Relaxed structures: P-3m1 PdTe2(0001) on P63/mmc Ru(0001)

3 cells of PdTe2(0001) on 7 of Ru(0001), with [1-100] along [5-4-10]; the film is strained by +1.7% and +1.7% in the plane and −2.0% along its normal. The learned potential PET-MAD placed the film on the substrate, for up to three pairs of terminations. DFT then relaxed up to 6 Å on each side of the interface, with the rest of the substrate held and the rest of the film rigid, and the same atoms of each slab alone.

The interface (9 Pd, 42 Ru and 18 Te atoms), relaxed in r2SCAN+rVV10:
69
Lattice="-1.3496 7.0126 0 -5.3983 -4.6751 0 0 0 40.32" pbc="T T F"
Ru -5.397 -3.118 7.348
Ru -4.048 -0.78 7.348
Ru -1.349 -0.78 7.348
Ru -5.397 1.557 7.348
Ru -2.698 1.557 7.348
Ru -4.048 3.895 7.348
Ru -1.349 3.895 7.348
Ru -5.398 -1.558 9.4
Ru -2.699 -1.558 9.4
Ru -4.049 0.779 9.4
Ru -1.349 0.78 9.4
Ru -5.398 3.117 9.4
Ru -2.699 3.117 9.4
Ru -1.349 5.455 9.4
Ru -5.399 -3.118 11.551
Ru -4.049 -0.78 11.551
Ru -1.35 -0.78 11.551
Ru -5.399 1.557 11.551
Ru -2.7 1.557 11.551
Ru -4.049 3.895 11.551
Ru -1.35 3.895 11.551
Ru -5.404 -1.559 13.7
Ru -2.705 -1.564 13.702
Ru -4.051 0.774 13.699
Ru -1.353 0.778 13.698
Ru -5.396 3.116 13.703
Ru -2.705 3.12 13.703
Ru -1.351 5.456 13.7
Ru -5.396 -3.125 15.805
Ru -4.048 -0.783 15.824
Ru -1.362 -0.779 15.804
Ru -5.397 1.561 15.825
Ru -2.696 1.566 15.805
Ru -1.355 3.897 15.824
Ru -4.051 3.895 15.858
Ru -2.686 -1.562 17.896
Ru -5.405 -1.55 17.866
Ru -4.054 0.774 17.866
Ru -1.351 0.78 17.852
Ru -5.407 3.132 17.898
Ru -2.713 3.106 17.896
Ru -1.342 5.456 17.867
Te -5.403 -0.005 20.092
Te -4.05 3.898 20.127
Te -1.358 0.782 20.416
Pd -3.155 -0.787 21.648
Pd -5.848 2.341 21.638
Pd -1.814 3.123 21.65
Te -4.921 -2.296 22.99
Te -3.663 1.558 22.99
Te -2.227 5.408 22.989
Te -5.426 0.015 25.32
Te -1.377 0.794 25.32
Te -4.077 3.911 25.32
Pd -3.178 -0.764 26.649
Pd -5.877 2.353 26.649
Pd -1.828 3.132 26.649
Te -4.978 -2.322 27.978
Te -3.629 1.573 27.978
Te -2.279 5.469 27.978
Te -5.424 0.018 30.386
Te -1.375 0.797 30.386
Te -4.075 3.914 30.386
Pd -3.176 -0.763 31.693
Pd -5.875 2.354 31.693
Pd -1.827 3.133 31.693
Te -4.976 -2.32 33.019
Te -3.627 1.576 33.019
Te -2.277 5.472 33.019

The strained slab of P-3m1 PdTe2(0001) alone (9 Pd and 18 Te atoms), relaxed in r2SCAN+rVV10:
27
Lattice="-1.3496 7.0126 0 -5.3983 -4.6751 0 0 0 25.92" pbc="T T F"
Te -5.409 -0.001 6.592
Te -1.361 0.779 6.592
Te -4.059 3.895 6.592
Pd -3.16 -0.782 7.917
Pd -5.86 2.335 7.915
Pd -1.81 3.115 7.917
Te -4.959 -2.34 9.223
Te -3.611 1.556 9.221
Te -2.26 5.452 9.222
Te -5.404 0.002 11.629
Te -1.355 0.781 11.629
Te -4.054 3.898 11.629
Pd -3.156 -0.777 12.959
Pd -5.855 2.34 12.959
Pd -1.806 3.119 12.959
Te -4.956 -2.336 14.287
Te -3.606 1.56 14.287
Te -2.257 5.456 14.287
Te -5.402 0.004 16.696
Te -1.353 0.783 16.696
Te -4.053 3.9 16.696
Pd -3.154 -0.776 18.002
Pd -5.853 2.341 18.002
Pd -1.804 3.12 18.002
Te -4.954 -2.333 19.328
Te -3.605 1.563 19.328
Te -2.255 5.458 19.328
